Relaxed structures from a DFT study of a vacancy of O next to interstitial H in ZrSiO4 (I41/amd)

They can include metastable forms and reference structures, such as a clean host or a free molecule. Learned potentials proposed many of the starting structures, and made any amorphous part.

A periodic cell (HO119Si30Zr30, charge -1), relaxed in HSE06:
180
Lattice="-9.9233 3.3078 -8.9489 3.3078 9.9233 8.9489 9.9233 -3.3078 -8.9489" pbc="T T T"
Zr 0 0.002 -17.881
O -0.066 1.193 -16.002
O 1.231 3.443 -14.455
O 1.221 0.017 -13.856
Zr 3.325 -0.024 -13.412
Si -0.011 3.344 -13.416
O -3.31 2.086 -12.997
O 3.297 2.082 -12.987
O 0.03 2.11 -12.355
O -0.016 4.537 -12.313
Zr 0.005 0.012 -11.934
Si -3.311 3.308 -11.935
Si 3.307 3.308 -11.924
O 2.098 -0.008 -11.509
O 4.529 -0.008 -11.504
O 2.082 6.619 -11.505
O -4.525 3.322 -10.857
O -2.098 3.306 -10.854
O 2.094 3.313 -10.847
O 4.522 3.297 -10.849
Si 3.312 -0.003 -10.434
Zr -0.001 3.315 -10.437
Zr -6.622 3.368 -10.423
Si 3.301 6.62 -10.438
O 6.634 -1.215 -10.023
O 0.004 1.223 -10.02
O 6.644 1.213 -10.026
O -0.019 5.403 -10.008
O -3.309 1.216 -9.367
O 3.312 1.214 -9.364
O -3.35 5.404 -9.354
O 3.299 5.402 -9.366
O 3.297 7.832 -9.359
Zr -3.312 3.304 -8.951
Si 0.012 0.003 -8.948
Si 6.675 0 -8.937
Zr 3.309 3.307 -8.946
Si -0.038 6.621 -8.94
O -7.828 3.317 -8.49
O -5.399 3.296 -8.538
O -1.221 3.309 -8.526
O 1.213 3.308 -8.528
O 5.402 3.309 -8.533
O 1.228 0.001 -7.872
O 5.431 0.003 -7.886
O 7.884 -0.02 -7.872
O -1.263 6.621 -7.877
O 1.184 6.619 -7.873
O 5.394 6.605 -7.881
Si -0.003 3.306 -7.456
Si 6.619 3.307 -7.462
Zr -3.402 6.614 -7.467
Zr 3.294 6.616 -7.461
Zr 3.341 0.001 -7.45
Si -6.591 3.28 -7.44
H -7.961 5.694 -7.291
O -3.308 2.091 -7.039
O 3.315 2.096 -7.043
O -3.334 4.521 -7.035
O 3.305 4.524 -7.043
O 3.302 8.697 -7.033
O 6.614 -2.103 -6.38
O 0.002 2.09 -6.385
O 6.62 2.094 -6.389
O -0.005 4.524 -6.388
O 6.617 4.519 -6.387
O -0.006 8.706 -6.39
O -6.474 4.435 -6.309
Zr 6.685 -0.003 -5.992
Si -3.307 3.304 -5.961
Si 3.312 3.31 -5.966
Zr -6.65 6.553 -5.962
Zr -0.03 6.619 -5.973
Zr 6.612 6.598 -5.969
Si 3.299 9.925 -5.968
O 4.543 0.008 -5.553
O -4.541 6.605 -5.561
O -2.119 6.621 -5.56
O 2.08 6.625 -5.559
O 4.517 6.621 -5.561
O 2.111 0.005 -5.545
O 8.698 0.016 -5.506
O -4.501 3.269 -4.865
O -2.083 3.314 -4.9
O 2.092 3.308 -4.904
O 4.529 3.312 -4.9
O 8.711 3.289 -4.9
O -2.098 9.917 -4.892
O 2.094 9.917 -4.88
Si 3.333 0.009 -4.473
Zr 0.008 3.308 -4.481
Zr 6.614 3.292 -4.478
Si -3.326 6.618 -4.481
Si 3.299 6.63 -4.491
Zr -0.003 9.93 -4.476
O 0.021 1.21 -4.056
O 6.621 1.218 -4.053
O -0.025 5.408 -4.065
O 6.613 5.388 -4.054
O -0.01 7.837 -4.069
O 6.621 7.816 -4.056
O -6.6 7.834 -4.034
O -3.302 1.21 -3.398
O 3.32 1.226 -3.394
O -3.318 5.401 -3.407
O 3.303 5.412 -3.431
O 9.924 5.401 -3.4
O -3.331 7.834 -3.408
O 3.312 7.845 -3.415
Zr -3.297 3.304 -2.975
Zr 3.31 3.326 -2.961
Zr 9.914 3.312 -2.974
Si -0.01 6.625 -2.992
Si 6.618 6.604 -2.981
Zr -3.314 9.941 -2.978
O -1.209 3.268 -2.574
O 5.399 3.286 -2.58
O 1.21 3.353 -2.598
O -5.406 9.932 -2.559
O -1.216 9.923 -2.564
O 1.217 9.927 -2.562
O 7.821 3.313 -2.547
O 1.219 -0.018 -1.9
O -1.227 6.642 -1.924
O 1.21 6.63 -1.928
O 5.405 6.626 -1.91
O 7.831 6.602 -1.907
Si 0.013 3.324 -1.508
Si 6.59 3.305 -1.488
Zr -3.306 6.617 -1.495
Zr 3.307 6.614 -1.509
Zr 9.925 6.62 -1.491
Si 0 9.923 -1.492
O 9.905 4.526 -1.07
O 3.362 4.561 -1.144
O -3.311 8.718 -1.081
O 3.318 8.72 -1.079
O -3.316 11.155 -1.07
O 3.193 2.144 -1.049
O -0.06 4.562 -0.48
O 0.101 2.1 -0.439
O 6.563 4.517 -0.41
O 0.003 8.712 -0.415
O 6.624 8.706 -0.411
Si 2.994 3.431 0.037
Zr 0.001 6.609 -0.005
Zr 6.604 6.616 0.003
Si -3.312 9.933 -0.005
O -2.092 6.629 0.413
O 2.098 6.622 0.399
O 4.524 6.618 0.425
O 8.7 6.616 0.42
O 11.13 6.606 0.408
O 4.314 3.31 1.088
O -2.094 9.918 1.069
O 2.101 9.925 1.073
Zr 0.287 3.292 1.413
Si 3.301 6.602 1.491
Si 9.919 6.615 1.488
Zr 0.003 9.916 1.491
O 0.058 5.406 1.883
O 6.589 5.396 1.911
O -0.003 7.833 1.916
O 6.621 7.828 1.912
O 3.279 5.397 2.578
O 3.303 7.826 2.561
O -3.306 11.97 2.559
Si 0.01 6.602 2.976
Si 6.608 6.613 2.986
Zr 3.324 9.915 2.984
O -1.211 9.918 3.4
O 1.222 9.926 3.401
O 1.21 6.622 4.069
O 5.395 6.626 4.059
Zr 3.299 6.6 4.472
Si 0.005 9.922 4.473
O 3.309 8.705 4.893
O 6.628 8.719 5.551
Si 3.317 9.919 5.969
O 2.1 9.932 7.043

A periodic cell (HO119Si30Zr30, charge -2, net moment 1 μB), relaxed in HSE06:
180
Lattice="-9.9233 3.3078 -8.9489 3.3078 9.9233 8.9489 9.9233 -3.3078 -8.9489" pbc="T T T"
O 0.022 1.204 -16.018
Si 0.01 0.021 -14.924
O 1.205 3.343 -14.439
O 1.226 0.008 -13.844
Zr 3.326 -0.012 -13.408
Si -0.033 3.316 -13.405
O -3.358 2.071 -12.975
O 3.292 2.069 -12.962
O 0.027 2.097 -12.319
O 0.017 4.526 -12.31
Zr 0.007 0.007 -11.93
Si -3.323 3.306 -11.936
Si 3.302 3.305 -11.923
O 2.094 -0.016 -11.501
O 4.529 -0.014 -11.497
O 2.083 6.628 -11.499
O -2.101 3.309 -10.862
O -4.526 3.315 -10.842
O 2.096 3.314 -10.834
O 4.521 3.304 -10.847
Si 3.309 -0.005 -10.431
Zr 0 3.31 -10.438
Zr -6.619 3.367 -10.425
Si 3.302 6.625 -10.433
O 6.64 -1.212 -10.024
O 0.001 1.218 -10.009
O 6.637 1.213 -10.03
O -0.021 5.402 -10.007
O -3.306 1.21 -9.369
O 3.302 1.216 -9.366
O -3.349 5.402 -9.36
O 3.298 5.406 -9.364
O 3.3 7.834 -9.353
Zr -3.314 3.304 -8.954
Si 6.665 0.003 -8.929
Zr 3.309 3.309 -8.947
Si -0.043 6.621 -8.939
O -7.814 3.306 -8.5
O -5.392 3.291 -8.531
O -1.223 3.308 -8.527
O 1.212 3.31 -8.525
O 5.404 3.31 -8.533
O 1.224 0.001 -7.87
O 5.391 0.001 -7.914
O -1.265 6.62 -7.876
O 1.183 6.619 -7.875
O 5.394 6.604 -7.881
O 7.84 0.007 -7.842
Si -0.005 3.308 -7.457
Si 6.62 3.308 -7.461
Zr -3.427 6.615 -7.47
Zr 3.292 6.626 -7.46
Zr 3.339 0.001 -7.449
Si -6.587 3.281 -7.435
H -7.771 5.657 -7.411
O -3.307 2.089 -7.04
O 3.314 2.101 -7.044
O -3.336 4.52 -7.035
O 3.307 4.528 -7.044
O 3.298 8.702 -7.025
O 6.602 -2.107 -6.377
O -0.001 2.091 -6.386
O 6.602 2.105 -6.381
O -0.007 4.525 -6.39
O 6.623 4.524 -6.39
O -0.002 8.704 -6.391
O -6.458 4.424 -6.294
Zr 0.014 -0.005 -5.962
Zr 6.693 -0.001 -6.004
Si -3.308 3.302 -5.963
Si 3.312 3.314 -5.966
Zr -6.672 6.583 -5.983
Zr -0.034 6.621 -5.974
Zr 6.611 6.6 -5.966
O 4.535 0.003 -5.565
O -4.532 6.622 -5.57
O -2.112 6.619 -5.553
O 2.079 6.624 -5.56
O 4.516 6.619 -5.558
O 2.105 0.004 -5.541
O 8.597 0.001 -5.368
O -4.496 3.26 -4.86
O -2.081 3.314 -4.906
O 2.09 3.309 -4.91
O 4.528 3.322 -4.9
O 8.716 3.272 -4.902
O -2.094 9.908 -4.891
O 2.102 9.946 -4.894
Si 3.334 0.004 -4.478
Zr 0.009 3.311 -4.481
Zr 6.613 3.286 -4.478
Si -3.327 6.621 -4.485
Si 3.296 6.628 -4.489
Zr 0.003 9.937 -4.477
O 0.01 1.21 -4.053
O -0.014 5.411 -4.065
O 6.619 5.388 -4.054
O -0.007 7.839 -4.068
O 6.62 7.816 -4.054
O 6.57 1.229 -4.034
O -6.617 7.84 -4.022
O -3.298 1.207 -3.395
O 3.323 1.222 -3.405
O -3.325 5.402 -3.411
O 3.301 5.41 -3.43
O 9.915 5.396 -3.403
O -3.331 7.833 -3.406
O 3.307 7.841 -3.415
Zr -3.296 3.305 -2.973
Zr 3.312 3.319 -2.954
Zr 9.918 3.301 -2.977
Si -0.007 6.627 -2.991
Si 6.619 6.603 -2.982
Zr -3.309 9.939 -2.975
O -1.212 3.298 -2.591
O 1.209 3.332 -2.612
O 5.403 3.306 -2.581
O -5.404 9.934 -2.554
O -1.217 9.906 -2.557
O 1.218 9.919 -2.563
O 7.825 3.307 -2.549
O 1.222 -0.028 -1.909
O -1.227 6.638 -1.926
O 1.213 6.639 -1.927
O 5.405 6.619 -1.912
O 7.832 6.606 -1.907
Si 0.01 3.313 -1.519
Si 6.594 3.306 -1.49
Zr -3.307 6.612 -1.497
Zr 3.306 6.595 -1.505
Zr 9.93 6.621 -1.489
Si 0.002 9.915 -1.49
O 3.238 2.126 -1.077
O 3.343 4.547 -1.138
O 9.902 4.525 -1.07
O -3.312 8.712 -1.076
O 3.316 8.712 -1.075
O -3.31 11.147 -1.071
O 0.034 2.057 -0.504
O -0.018 4.565 -0.506
O 6.573 4.52 -0.414
O 0.006 8.706 -0.411
O 6.613 8.702 -0.412
Zr 0.005 0.022 0.017
Si 2.973 3.39 0.047
Zr 0.006 6.595 0.003
Zr 6.607 6.616 0.003
Si -3.312 9.929 -0.003
Si 3.316 9.919 0.005
O -2.09 6.622 0.415
O 2.107 6.627 0.404
O 4.529 6.618 0.424
O 8.703 6.616 0.419
O 11.133 6.606 0.413
O 4.338 3.313 1.063
O -2.093 9.917 1.069
O 2.097 9.923 1.076
Zr 0.558 3.308 1.336
Si 3.311 6.614 1.495
Si 9.921 6.614 1.489
Zr 0.002 9.913 1.492
O 0.094 5.417 1.875
O 6.594 5.398 1.91
O -0.01 7.84 1.925
O 6.62 7.826 1.913
O 3.322 5.436 2.606
O 3.305 7.846 2.555
O -3.31 11.964 2.557
Si 0.018 6.597 2.973
Si 6.613 6.612 2.988
O -1.213 9.924 3.403
O 1.219 9.925 3.404
O 1.215 6.627 4.072
O 5.405 6.633 4.067
Zr 3.307 6.602 4.476
Si 0.003 9.919 4.475
O 3.312 8.706 4.889
O 6.635 8.715 5.548
Si 3.315 9.915 5.969
O 2.092 9.907 7.032

A periodic cell (HO119Si30Zr30, charge -3), relaxed in HSE06:
180
Lattice="-9.9233 3.3078 -8.9489 3.3078 9.9233 8.9489 9.9233 -3.3078 -8.9489" pbc="T T T"
O 0.051 1.191 -16.022
Si 0.015 0.016 -14.925
O 1.209 3.297 -14.45
O 1.223 -0.01 -13.835
Zr 3.325 0.002 -13.407
Si -0.026 3.3 -13.417
O -3.369 2.065 -12.971
O 3.287 2.051 -12.936
O 0.03 2.089 -12.316
O 0.035 4.518 -12.323
Zr 0.01 -0.002 -11.929
Si -3.323 3.305 -11.938
Si 3.301 3.303 -11.927
O 2.091 -0.025 -11.496
O 4.533 -0.02 -11.492
O 2.082 6.631 -11.495
O -2.096 3.307 -10.869
O -4.521 3.31 -10.839
O 2.098 3.317 -10.829
O 4.52 3.31 -10.846
Si 3.31 -0.007 -10.431
Zr 0.004 3.305 -10.445
Zr -6.617 3.388 -10.426
Si 3.301 6.626 -10.431
O 6.637 -1.213 -10.025
O 0.001 1.217 -10.008
O 6.631 1.214 -10.031
O -0.021 5.399 -10.012
O -3.306 1.211 -9.37
O 3.296 1.216 -9.369
O -3.333 5.397 -9.374
O 3.299 5.405 -9.364
O 3.298 7.832 -9.351
Zr -3.316 3.309 -8.955
Si 6.649 0.003 -8.93
Zr 3.308 3.309 -8.947
Si -0.047 6.617 -8.941
O -7.812 3.269 -8.513
O -5.39 3.301 -8.524
O -1.222 3.306 -8.529
O 1.211 3.309 -8.524
O 5.401 3.31 -8.531
O 1.221 0.003 -7.872
O 5.366 0 -7.928
O -1.265 6.617 -7.877
O 1.184 6.614 -7.88
O 5.393 6.605 -7.881
O 7.806 0.009 -7.83
H -7.697 5.57 -7.659
Si -0.007 3.307 -7.457
Si 6.619 3.31 -7.46
Zr -3.464 6.616 -7.477
Zr 3.29 6.625 -7.46
Zr 3.332 0.002 -7.449
Si -6.594 3.287 -7.436
O -3.306 2.089 -7.039
O 3.312 2.101 -7.042
O -3.331 4.519 -7.037
O 3.307 4.526 -7.043
O 3.292 8.689 -7.016
O 6.599 -2.11 -6.378
O -0.003 2.09 -6.388
O 6.598 2.108 -6.379
O -0.007 4.524 -6.39
O 6.624 4.528 -6.391
O 0 8.702 -6.392
O -6.486 4.424 -6.288
Zr 0.012 -0.002 -5.962
Zr 6.696 -0.001 -6.009
Si -3.307 3.304 -5.963
Si 3.311 3.314 -5.961
Zr -6.684 6.62 -6.027
Zr -0.039 6.618 -5.977
Zr 6.61 6.607 -5.964
O 4.533 0 -5.57
O -4.515 6.637 -5.574
O 2.079 6.614 -5.56
O 4.516 6.613 -5.554
O 2.103 0.003 -5.541
O -2.092 6.618 -5.536
O 8.577 -0.006 -5.337
O -4.494 3.263 -4.861
O -2.08 3.314 -4.906
O 2.086 3.308 -4.91
O 4.531 3.324 -4.901
O 8.719 3.271 -4.903
O -2.087 9.904 -4.893
O 2.102 9.95 -4.897
Si 3.335 0.002 -4.481
Zr 0.012 3.313 -4.472
Zr 6.611 3.287 -4.478
Si -3.321 6.626 -4.487
Si 3.294 6.621 -4.486
Zr 0.006 9.936 -4.477
O 0.002 1.209 -4.053
O -0.008 5.411 -4.063
O 6.624 5.391 -4.055
O 0.003 7.84 -4.066
O 6.62 7.818 -4.055
O 6.56 1.231 -4.03
O -6.626 7.847 -4.013
O -3.295 1.207 -3.395
O 3.326 1.222 -3.416
O -3.327 5.406 -3.411
O 3.301 5.404 -3.425
O 9.91 5.394 -3.406
O -3.329 7.837 -3.402
O 3.301 7.836 -3.416
Zr -3.288 3.308 -2.973
Zr 9.922 3.294 -2.983
Si -0.005 6.628 -2.989
Si 6.62 6.607 -2.983
Zr -3.305 9.943 -2.971
Zr 3.314 3.313 -2.923
O -1.206 3.309 -2.591
O 1.206 3.321 -2.612
O 5.414 3.317 -2.585
O 7.833 3.305 -2.554
O -1.215 9.9 -2.557
O 1.219 9.919 -2.561
O -5.402 9.936 -2.549
O 1.222 -0.026 -1.916
O -1.231 6.646 -1.932
O 1.212 6.637 -1.923
O 5.406 6.618 -1.913
O 7.834 6.61 -1.909
Si 0.018 3.306 -1.503
Si 6.602 3.307 -1.493
Zr -3.308 6.614 -1.499
Zr 3.304 6.569 -1.497
Zr 9.933 6.618 -1.489
Si 0.003 9.912 -1.489
O 3.273 2.121 -1.097
O 3.334 4.54 -1.123
O 9.898 4.521 -1.072
O -3.315 8.71 -1.072
O 3.315 8.709 -1.075
O -3.3 11.143 -1.075
O -0.033 2.026 -0.527
O -0.04 4.576 -0.513
O 6.585 4.525 -0.423
O 0.006 8.705 -0.409
O 6.607 8.7 -0.411
Zr 0.007 0.031 0.017
Zr 0.007 6.582 0.009
Zr 6.607 6.615 0.002
Si -3.312 9.932 -0.003
Si 3.314 9.915 0.002
Si 2.917 3.373 0.103
O -2.094 6.625 0.414
O 2.11 6.642 0.411
O 4.533 6.621 0.423
O 8.702 6.616 0.419
O 11.13 6.599 0.412
O 4.389 3.282 1.032
O -2.094 9.918 1.069
O 2.094 9.929 1.073
Zr 0.661 3.307 1.312
Si 3.316 6.621 1.497
Si 9.921 6.612 1.489
Zr 0.001 9.914 1.49
O 0.099 5.432 1.871
O 6.596 5.404 1.908
O 6.619 7.828 1.915
O -0.015 7.854 1.933
O 3.304 7.864 2.546
O 3.375 5.473 2.632
O -3.307 11.964 2.553
Si 0.021 6.603 2.972
Si 6.617 6.614 2.989
O -1.214 9.93 3.404
O 1.218 9.927 3.405
O 1.219 6.633 4.07
O 5.416 6.646 4.077
Zr 3.316 6.603 4.478
Si 0.002 9.92 4.475
O 3.316 8.707 4.885
O 6.64 8.714 5.544
Si 3.312 9.914 5.968
O 2.084 9.885 7.022

A periodic cell (HO119Si30Zr30, charge -1), relaxed in DD-r2SCAN (25.7% exact exchange):
180
Lattice="-9.8774 3.2925 -8.9279 3.2925 9.8774 8.9279 9.8774 -3.2925 -8.9279" pbc="T T T"
Zr -0.001 0.002 -17.838
O -0.076 1.187 -15.959
O 1.228 3.43 -14.413
O 1.218 0.02 -13.831
Zr 3.31 -0.025 -13.38
Si -0.009 3.329 -13.384
O -3.294 2.074 -12.961
O 3.281 2.071 -12.951
O 0.031 2.098 -12.33
O -0.016 4.516 -12.287
Zr 0.005 0.011 -11.905
Si -3.295 3.291 -11.906
Si 3.293 3.291 -11.895
O 2.087 -0.01 -11.476
O 4.51 -0.009 -11.471
O 2.072 6.587 -11.473
O -4.505 3.305 -10.836
O -2.087 3.289 -10.833
O 2.084 3.297 -10.826
O 4.503 3.28 -10.828
Si 3.297 -0.005 -10.409
Zr -6.591 3.35 -10.397
Zr 0 3.299 -10.412
Si 3.286 6.588 -10.412
O 6.605 -1.212 -9.994
O 0.005 1.217 -9.99
O 6.616 1.208 -9.996
O -0.019 5.376 -9.978
O -3.293 1.209 -9.349
O 3.297 1.208 -9.346
O -3.334 5.376 -9.337
O 3.284 5.375 -9.349
O 3.282 7.796 -9.341
Si 0.013 0.002 -8.925
Si 6.648 -0.001 -8.915
Zr -3.296 3.287 -8.929
Zr 3.294 3.291 -8.924
Si -0.038 6.589 -8.918
O -7.792 3.301 -8.461
O -5.373 3.278 -8.513
O -1.216 3.292 -8.5
O 1.209 3.291 -8.502
O 5.376 3.292 -8.507
O 1.225 0 -7.858
O 5.408 0.002 -7.872
O 7.854 -0.021 -7.858
O -1.259 6.589 -7.863
O 1.18 6.587 -7.859
O 5.368 6.573 -7.867
Zr -3.387 6.582 -7.45
Zr 3.327 -0.001 -7.432
Si -6.559 3.264 -7.421
Si -0.002 3.289 -7.438
Si 6.589 3.29 -7.443
Zr 3.279 6.584 -7.442
H -7.93 5.659 -7.272
O -3.292 2.079 -7.017
O 3.301 2.084 -7.021
O -3.32 4.5 -7.013
O 3.29 4.503 -7.02
O 3.286 8.655 -7.009
O 6.584 -2.093 -6.37
O 0.003 2.077 -6.375
O 6.59 2.082 -6.379
O -0.004 4.503 -6.377
O 6.587 4.498 -6.376
O -0.006 8.664 -6.379
O -6.433 4.414 -6.298
Zr 6.656 -0.005 -5.978
Si 3.297 3.293 -5.951
Zr -0.03 6.587 -5.958
Zr 6.582 6.566 -5.954
Si 3.282 9.879 -5.954
Si -3.291 3.287 -5.947
Zr -6.617 6.521 -5.947
O 2.102 0.003 -5.526
O 4.526 0.007 -5.534
O 8.659 0.015 -5.487
O -4.521 6.574 -5.541
O -2.108 6.589 -5.541
O 2.069 6.593 -5.539
O 4.497 6.588 -5.541
O -4.48 3.251 -4.857
O -2.071 3.298 -4.894
O 2.082 3.291 -4.896
O 4.51 3.296 -4.893
O 8.67 3.272 -4.892
O -2.087 9.869 -4.885
O 2.084 9.868 -4.872
Si 3.319 0.008 -4.461
Zr 0.008 3.291 -4.469
Zr 6.584 3.275 -4.467
Si -3.31 6.587 -4.469
Si 3.284 6.598 -4.479
Zr -0.002 9.882 -4.465
O -0.009 7.8 -4.053
O 0.023 1.204 -4.04
O 6.591 1.211 -4.038
O -0.025 5.38 -4.049
O 6.582 5.361 -4.038
O -6.567 7.797 -4.019
O 6.591 7.779 -4.04
O -3.287 1.203 -3.394
O 3.305 1.22 -3.39
O -3.303 5.374 -3.404
O 3.289 5.385 -3.426
O 9.879 5.373 -3.397
O -3.315 7.798 -3.404
O 3.298 7.809 -3.412
Zr -3.282 3.287 -2.968
Zr 3.295 3.309 -2.953
Zr 9.868 3.296 -2.967
Si -0.009 6.592 -2.984
Si 6.588 6.572 -2.974
Zr -3.298 9.893 -2.97
O -1.206 3.249 -2.565
O 1.204 3.337 -2.586
O 5.373 3.268 -2.569
O -1.211 9.875 -2.552
O 7.786 3.297 -2.535
O -5.38 9.885 -2.547
O 1.213 9.879 -2.549
O 1.216 -0.021 -1.899
O -1.222 6.612 -1.924
O 1.207 6.597 -1.927
O 5.379 6.595 -1.91
O 7.796 6.57 -1.907
Si 0.01 3.306 -1.506
Si 6.559 3.288 -1.484
Zr -3.291 6.585 -1.49
Zr 3.292 6.584 -1.504
Zr 9.88 6.588 -1.487
Si 0.001 9.875 -1.487
O 3.349 4.539 -1.133
O 9.859 4.504 -1.062
O -3.296 8.676 -1.072
O 3.304 8.678 -1.071
O -3.3 11.104 -1.06
O 3.177 2.132 -1.039
O -0.065 4.54 -0.486
O 0.099 2.087 -0.445
O 6.532 4.496 -0.414
O 0.003 8.668 -0.418
O 6.595 8.664 -0.415
Si 2.988 3.413 0.038
Zr 0.001 6.577 -0.003
Zr 6.574 6.584 0.004
Si -3.297 9.886 -0.003
O -2.082 6.599 0.418
O 2.088 6.594 0.405
O 4.504 6.587 0.43
O 8.659 6.584 0.425
O 11.078 6.572 0.411
O 4.299 3.294 1.081
O -2.083 9.871 1.062
O 2.091 9.878 1.067
Zr 0.29 3.276 1.407
Si 3.286 6.571 1.489
Si 9.874 6.582 1.485
Zr 0.003 9.869 1.488
O 0.056 5.379 1.883
O 6.559 5.369 1.913
O -0.002 7.796 1.918
O 6.591 7.791 1.913
O -3.29 11.913 2.55
O 3.265 5.37 2.567
O 3.289 7.79 2.552
Si 0.01 6.569 2.969
Si 6.579 6.581 2.979
Zr 3.31 9.868 2.979
O -1.206 9.871 3.399
O 1.218 9.879 3.4
O 5.37 6.594 4.045
O 1.205 6.589 4.054
Zr 3.285 6.568 4.463
Si 0.006 9.875 4.463
O 3.294 8.662 4.888
O 6.599 8.677 5.533
Si 3.303 9.871 5.957
O 2.089 9.885 7.021

A periodic cell (HO119Si30Zr30, charge -2, net moment 1 μB), relaxed in DD-r2SCAN (25.7% exact exchange):
180
Lattice="-9.8774 3.2925 -8.9279 3.2925 9.8774 8.9279 9.8774 -3.2925 -8.9279" pbc="T T T"
O 0.014 1.198 -15.976
Si 0.011 0.021 -14.888
O 1.204 3.323 -14.397
O 1.224 0.01 -13.818
Zr 3.314 -0.012 -13.377
Si -0.028 3.299 -13.372
O -3.339 2.06 -12.941
O 3.28 2.058 -12.928
O 0.029 2.085 -12.293
O 0.02 4.505 -12.285
Zr 0.01 0.007 -11.901
Si -3.305 3.29 -11.908
Si 3.29 3.289 -11.896
O 2.086 -0.017 -11.469
O 4.513 -0.014 -11.465
O 2.075 6.597 -11.467
O -4.503 3.298 -10.822
O -2.087 3.293 -10.841
O 2.089 3.298 -10.814
O 4.503 3.288 -10.827
Si 3.298 -0.006 -10.406
Zr -6.586 3.348 -10.399
Zr 0.003 3.294 -10.413
Si 3.289 6.594 -10.409
O 6.616 -1.208 -9.994
O 0.005 1.213 -9.979
O 6.613 1.208 -10.001
O -0.019 5.375 -9.977
O -3.287 1.205 -9.352
O 3.292 1.21 -9.349
O -3.33 5.375 -9.344
O 3.286 5.379 -9.348
O 3.287 7.799 -9.336
Si 0.013 -0.005 -8.922
Si 6.646 0.003 -8.908
Zr -3.296 3.288 -8.933
Zr 3.296 3.294 -8.926
Si -0.041 6.59 -8.918
O -7.777 3.288 -8.473
O -5.364 3.273 -8.507
O -1.215 3.292 -8.501
O 1.211 3.294 -8.499
O 5.38 3.295 -8.508
O 1.224 0 -7.856
O 5.376 0 -7.899
O -1.259 6.589 -7.862
O 1.18 6.588 -7.861
O 5.37 6.573 -7.867
O 7.819 0.007 -7.829
Zr -3.408 6.583 -7.452
Zr 3.329 0.001 -7.431
Si -6.552 3.265 -7.417
Si -0.002 3.292 -7.439
Si 6.592 3.292 -7.443
H -7.739 5.617 -7.405
Zr 3.279 6.594 -7.442
O -3.289 2.078 -7.019
O 3.303 2.089 -7.022
O -3.318 4.499 -7.014
O 3.294 4.508 -7.022
O 3.285 8.659 -7.001
O 6.576 -2.097 -6.368
O 0.002 2.08 -6.376
O 6.574 2.093 -6.371
O -0.003 4.505 -6.38
O 6.594 4.503 -6.379
O 0 8.662 -6.381
O -6.417 4.403 -6.284
Zr 6.666 -0.001 -5.99
Si 3.3 3.298 -5.952
Zr -6.642 6.552 -5.975
Zr -0.032 6.59 -5.959
Zr 6.584 6.569 -5.951
Zr 0.018 -0.004 -5.947
Si -3.29 3.286 -5.949
O -4.512 6.591 -5.552
O 2.099 0.004 -5.523
O 4.52 0.003 -5.547
O -2.1 6.588 -5.534
O 2.07 6.591 -5.54
O 4.498 6.586 -5.539
O 8.564 0.001 -5.353
O -4.473 3.241 -4.853
O -2.067 3.299 -4.901
O 2.082 3.292 -4.903
O 4.51 3.306 -4.893
O 8.677 3.257 -4.894
O -2.08 9.861 -4.885
O 2.093 9.897 -4.885
Si 3.324 0.004 -4.467
Zr 0.011 3.295 -4.471
Zr 6.585 3.27 -4.467
Si -3.312 6.59 -4.475
Si 3.284 6.596 -4.478
Zr 0.006 9.89 -4.466
O -0.003 7.803 -4.053
O 0.014 1.205 -4.037
O 6.543 1.222 -4.02
O -0.012 5.384 -4.05
O 6.591 5.362 -4.039
O -6.583 7.803 -4.009
O 6.592 7.78 -4.039
O -3.28 1.201 -3.392
O 3.312 1.217 -3.401
O -3.309 5.375 -3.408
O 3.288 5.383 -3.425
O 9.872 5.369 -3.4
O -3.314 7.798 -3.403
O 3.295 7.805 -3.412
Zr -3.279 3.289 -2.967
Zr 9.875 3.285 -2.97
Si -0.004 6.596 -2.983
Si 6.591 6.573 -2.974
Zr -3.29 9.892 -2.968
Zr 3.299 3.303 -2.947
O -1.206 3.281 -2.583
O 1.205 3.318 -2.6
O 5.379 3.289 -2.57
O 1.216 9.872 -2.55
O 7.793 3.291 -2.537
O -5.375 9.887 -2.542
O -1.209 9.859 -2.546
O 1.221 -0.03 -1.909
O -1.22 6.61 -1.927
O 1.212 6.608 -1.927
O 5.381 6.589 -1.912
O 7.8 6.575 -1.907
Si 0.008 3.297 -1.517
Si 6.565 3.29 -1.486
Zr -3.29 6.581 -1.493
Zr 3.294 6.566 -1.499
Zr 9.888 6.589 -1.485
Si 0.005 9.868 -1.486
O 3.222 2.115 -1.066
O 3.331 4.526 -1.128
O 9.857 4.504 -1.062
O -3.295 8.67 -1.068
O 3.305 8.67 -1.067
O -3.292 11.096 -1.063
O 0.034 2.046 -0.511
O -0.021 4.545 -0.513
O 6.546 4.5 -0.419
O 0.009 8.663 -0.414
O 6.587 8.661 -0.415
Zr 0.006 0.021 0.018
Si 2.967 3.374 0.048
Zr 0.007 6.564 0.004
Zr 6.58 6.585 0.003
Si -3.295 9.883 -0.002
O -2.078 6.593 0.419
O 2.099 6.598 0.41
O 4.512 6.589 0.428
O 8.664 6.585 0.423
O 11.084 6.572 0.416
O 4.326 3.297 1.054
O -2.08 9.871 1.062
O 2.09 9.877 1.069
Zr 0.555 3.291 1.333
Si 3.299 6.584 1.493
Si 9.878 6.583 1.486
Zr 0.005 9.867 1.489
O 0.092 5.391 1.875
O 6.566 5.372 1.911
O -0.007 7.805 1.928
O 6.593 7.791 1.914
O 3.292 7.811 2.545
O -3.292 11.907 2.547
O 3.314 5.411 2.596
Si 0.02 6.565 2.967
Si 6.586 6.581 2.981
O -1.205 9.878 3.4
O 1.218 9.88 3.402
O 1.213 6.594 4.057
O 5.382 6.604 4.053
Zr 3.294 6.571 4.465
Si 0.006 9.873 4.465
O 3.301 8.664 4.882
O 6.609 8.673 5.53
Si 3.303 9.868 5.956
O 2.084 9.858 7.011
